Tetragonal ScAuO from first principles

This crystal was built from LaAuO (P4/nmm; itself a constructed crystal) by replacing La by Sc.

How was it computed?
r2SCAN: meta-GGA DFT (VASP), gave the structure
PBEsol: plane-wave DFT (VASP), relaxed for itself
SevenNet-l3i5+D3(BJ): machine-learned potential, relaxed for itself

Computing times, on virtual CPUs of a shared AMD EPYC server
Method | k-points | One run
r2SCAN (VASP) | 6×6×3 | 90 s on 1 CPU
PBEsol (VASP) | 6×6×3 | 35 s on 1 CPU
mBJ (VASP) | 6×6×3 | 3.1 min on 1 CPU
MS0 (VASP) | 6×6×3 | 93 s on 1 CPU
HSE06 (VASP) | 4×4×2 | 4 min on 8 CPUs
SevenNet-l3i5+D3(BJ) | n/a | under 1 s on 1 CPU
One run is the wall time to compute the 6-atom cell from scratch, at fixed geometry with those k-points, plus any analysis of its bands, orbitals and charges, which differs between methods.

A machine-learned potential finds that this structure, once disturbed, distorts and gains at least 8 meV per atom.

Where are the atoms?
The crystal is tetragonal (P4/nmm). Its primitive cell in fractional coordinates:
a, b, c = 3.664, 3.664, 6.846 Å; α, β, γ = 90°, 90°, 90°
O 0 0 0
O 0.5 0.5 0
Sc 0.5 0 0.1455
Sc 0 0.5 0.8545
Au 0.5 0 0.5807
Au 0 0.5 0.4193

What is known of its stability?
At 0 K, PBEsol finds no imaginary vibration at the zone centre, though SevenNet-l3i5+D3(BJ) finds a vibration that is very soft or unstable.

What does the calculation predict?
Formation energy (eV/atom): r2SCAN gives −2.333, PBEsol gives −2.187, SevenNet-l3i5+D3(BJ) gives −2.144
Volume per atom (Å³): r2SCAN gives 15.32, PBEsol gives 14.92, SevenNet-l3i5+D3(BJ) gives 15.26
Bulk modulus (GPa): PBEsol gives 108, SevenNet-l3i5+D3(BJ) gives 100
Shear modulus (GPa): PBEsol gives 34, SevenNet-l3i5+D3(BJ) gives 23
Debye temperature from elasticity (K): PBEsol gives 257, SevenNet-l3i5+D3(BJ) gives 214

It has no band gap in r2SCAN. LDA in the program GPAW has no result, as it didn't converge within the allowed steps.